Relaxed crystal structures

Cu4Au7Ge (P4/mmm), relaxed in r2SCAN:
{"group": "P4/mmm", "cell": {"a": 4.066, "c": 11.204}, "sites": [["Ge", "1a", 0, 0, 0], ["Au", "1c", 0.5, 0.5, 0], ["Cu", "4i", 0, 0.5, 0.1526], ["Au", "2g", 0, 0, 0.3105], ["Au", "2h", 0.5, 0.5, 0.3089], ["Au", "2e", 0, 0.5, 0.5]]}

Os4Al7Ge (P4mm), relaxed in r2SCAN:
{"group": "P4mm", "cell": {"a": 4.501, "c": 8.223}, "sites": [["Os", "1a", 0, 0, 0], ["Os", "1b", 0.5, 0.5, 0.0038], ["Os", "2c", 0.5, 0, 0.4994], ["Ge", "1a", 0, 0, 0.3366], ["Al", "1b", 0.5, 0.5, 0.3386], ["Al", "1a", 0, 0, 0.6663], ["Al", "1b", 0.5, 0.5, 0.663], ["Al", "2c", 0.5, 0, 0.1623], ["Al", "2c", 0.5, 0, 0.8392]]}

Re4Al7Ge (P4mm), relaxed in r2SCAN:
{"group": "P4mm", "cell": {"a": 4.538, "c": 8.351}, "sites": [["Re", "1a", 0, 0, -0.0021], ["Re", "1b", 0.5, 0.5, 0.002], ["Re", "2c", 0.5, 0, 0.4952], ["Ge", "1a", 0, 0, 0.3376], ["Al", "1b", 0.5, 0.5, 0.335], ["Al", "1a", 0, 0, 0.6644], ["Al", "1b", 0.5, 0.5, 0.6588], ["Al", "2c", 0.5, 0, 0.1593], ["Al", "2c", 0.5, 0, 0.8386]]}

W4GeSi7 (P4/mmm), relaxed in r2SCAN:
{"group": "P4/mmm", "cell": {"a": 3.207, "c": 16.094}, "sites": [["Ge", "1a", 0, 0, 0], ["Si", "2h", 0.5, 0.5, 0.088], ["W", "2g", 0, 0, 0.1651], ["Si", "2h", 0.5, 0.5, 0.2492], ["Si", "2g", 0, 0, 0.3317], ["W", "2h", 0.5, 0.5, 0.4093], ["Si", "1b", 0, 0, 0.5]]}

Ta4GeSi7 (C2), relaxed in PBEsol:
{"group": "C2", "cell": {"a": 4.781, "b": 8.439, "c": 8.661, "beta": 90.03}, "sites": [["Ta", "2a", 0, 0.0014, 0], ["Ge", "2a", 0, 0.3457, 0], ["Si", "2a", 0, 0.6545, 0], ["Ta", "2b", 0, 0.5, 0.5], ["Si", "2b", 0, 0.8476, 0.5], ["Si", "2b", 0, 0.1516, 0.5], ["Ta", "4c", 0.2514, 0.2492, 0.2521], ["Si", "4c", 0.2506, 0.5983, 0.2504], ["Si", "4c", 0.2454, 0.9035, 0.2531]]}

Ta4GeSi7 (P3212), relaxed in r2SCAN:
{"group": "P3_212", "cell": {"a": 9.606, "c": 6.58}, "sites": [["Ta", "3a", 0.2502, 0.7498, "2/3"], ["Ta", "3a", 0.7519, 0.2481, "2/3"], ["Ta", "6c", 0.2482, 0.2491, 0.6665], ["Ge", "3a", 0.5801, 0.4199, "2/3"], ["Si", "3a", 0.4192, 0.5808, "2/3"], ["Si", "3a", 0.0787, 0.9213, "2/3"], ["Si", "3a", 0.9212, 0.0788, "2/3"], ["Si", "6c", 0.5791, 0.9197, 0.6652], ["Si", "6c", 0.4168, 0.0746, 0.671]]}

Re4Al7Ge (P3212), relaxed in r2SCAN:
{"group": "P3_212", "cell": {"a": 9.459, "c": 6.637}, "sites": [["Re", "3a", 0.2497, 0.7503, "2/3"], ["Re", "3a", 0.7483, 0.2517, "2/3"], ["Re", "6c", 0.2533, 0.2509, 0.6674], ["Ge", "3a", 0.5801, 0.4199, "2/3"], ["Al", "3a", 0.4153, 0.5847, "2/3"], ["Al", "3a", 0.0832, 0.9168, "2/3"], ["Al", "3a", 0.9171, 0.0829, "2/3"], ["Al", "6c", 0.5836, 0.9133, 0.667], ["Al", "6c", 0.4144, 0.0793, 0.6688]]}

W7GeSi4 (P4/nmm), relaxed in r2SCAN:
{"group": "P4/nmm", "origin": 2, "cell": {"a": 3.201, "c": 34.109}, "sites": [["Ge", "2c", 0.25, 0.25, 0.0232], ["W", "2c", 0.25, 0.25, 0.9385], ["W", "2c", 0.25, 0.25, 0.1082], ["W", "2c", 0.25, 0.25, 0.8452], ["Si", "2c", 0.25, 0.25, 0.1915], ["Si", "2c", 0.25, 0.25, 0.7679], ["W", "2c", 0.25, 0.25, 0.2688], ["W", "2c", 0.25, 0.25, 0.6847], ["W", "2c", 0.25, 0.25, 0.362], ["Si", "2c", 0.25, 0.25, 0.6012], ["Si", "2c", 0.25, 0.25, 0.4394], ["W", "2c", 0.25, 0.25, 0.5243]]}

Ta4GeSi7 (P3212), relaxed in r2SCAN:
{"group": "P3_212", "cell": {"a": 4.803, "c": 26.322}, "sites": [["Ta", "3a", 0.5002, 0.4998, "2/3"], ["Ge", "3a", 0.1614, 0.8386, "2/3"], ["Si", "3a", 0.8411, 0.1589, "2/3"], ["Ta", "3b", 0.4996, 0.5004, "1/6"], ["Si", "3b", 0.1577, 0.8423, "1/6"], ["Si", "3b", 0.8416, 0.1584, "1/6"], ["Ta", "6c", 0.5035, 0.5009, 0.4175], ["Si", "6c", 0.1605, 0.8434, 0.4168], ["Si", "6c", 0.8369, 0.1544, 0.4178]]}

Ta4GeSi7 (P6222), relaxed in r2SCAN:
{"group": "P6_222", "cell": {"a": 4.803, "c": 52.644}, "sites": [["Ta", "3c", 0.5, 0, 0], ["Ge", "6i", 0.1619, 0.3238, 0], ["Ta", "3d", 0.5, 0, 0.5], ["Si", "6j", 0.158, 0.316, 0.5], ["Ta", "6f", 0.5, 0, 0.1252], ["Si", "12k", 0.1583, 0.3165, 0.1252], ["Ta", "6f", 0.5, 0, 0.2496], ["Si", "12k", 0.1578, 0.3161, 0.2494], ["Ta", "6f", 0.5, 0, 0.376], ["Si", "12k", 0.1654, 0.3183, 0.3759]]}
